Relaxed crystal structures

NpCuGe (P63/mmc), relaxed in r2SCAN:
{"group": "P6_3/mmc", "cell": {"a": 4.242, "c": 7.707}, "sites": [["Np", "2a", 0, 0, 0], ["Cu", "2c", "1/3", "2/3", 0.25], ["Ge", "2d", "1/3", "2/3", 0.75]]}
